Relaxed structures: Fd-3m Si(100) on I4/mmm Sr2TiO4(001)

1 cell of Si(100) on 1 of Sr2TiO4(001), with [01-1] along [010]; the film is strained by +1.1% and +1.1% in the plane and −0.9% along its normal. The learned potential PET-MAD placed the film on the substrate, for up to three pairs of terminations. DFT then relaxed up to 6 Å on each side of the interface, with the rest of the substrate held and the rest of the film rigid, and the same atoms of each slab alone.

The interface (H2O12Si17Sr6Ti3), relaxed in r2SCAN+rVV10:
40
Lattice="3.8813 0 0 0 3.8813 0 0 0 56" pbc="T T F"
O 3.874 3.88 7.52
Sr 1.946 1.946 7.686
Ti 0.002 0.004 9.46
O 1.937 0.001 9.474
O 3.878 1.942 9.472
Sr 1.942 1.944 11.318
O 3.876 0.001 11.473
O 1.941 1.941 13.786
Sr 0 0 13.945
O 1.941 0 15.776
O 0 1.941 15.776
Ti 1.941 1.941 15.776
Sr 0 0 17.607
O 1.941 1.941 17.765
O 0.003 0.015 20.074
Sr 1.943 1.935 20.239
Ti 0.003 3.866 22.01
O 0.003 1.948 22.062
O 1.944 3.871 22.098
Sr 1.944 1.841 23.932
O 0.003 0.089 24.08
Si 0.004 3.479 25.746
Si 1.945 0.241 26.973
Si 1.945 2.18 28.339
Si 0.004 2.169 29.693
Si 0.005 0.231 31.049
Si 1.945 0.231 32.395
Si 1.945 2.172 33.741
Si 0.005 2.172 35.087
Si 0.005 0.231 36.432
Si 1.945 0.231 37.778
Si 1.945 2.172 39.124
Si 0.005 2.172 40.469
Si 0.005 0.231 41.815
Si 1.946 0.231 43.155
Si 1.972 2.171 44.5
Si 0.033 2.18 45.845
Si 3.594 0.242 47.124
H 2.13 0.248 47.365
H 0.298 0.243 48.486

The strained slab of Fd-3m Si(100) alone (H2Si17), relaxed in r2SCAN+rVV10:
19
Lattice="3.8813 0 0 0 3.8813 0 0 0 35.84" pbc="T T F"
Si 0.006 0.804 6.575
Si 1.947 0.216 7.784
Si 1.946 2.171 9.159
Si 0.005 2.18 10.518
Si 0.005 0.24 11.881
Si 1.946 0.24 13.227
Si 1.946 2.18 14.572
Si 0.005 2.18 15.918
Si 0.005 0.24 17.264
Si 1.946 0.24 18.61
Si 1.946 2.18 19.955
Si 0.005 2.18 21.301
Si 0.005 0.24 22.647
Si 1.947 0.239 23.987
Si 1.973 2.179 25.332
Si 0.034 2.188 26.676
Si 3.594 0.25 27.955
H 2.13 0.256 28.197
H 0.298 0.251 29.317
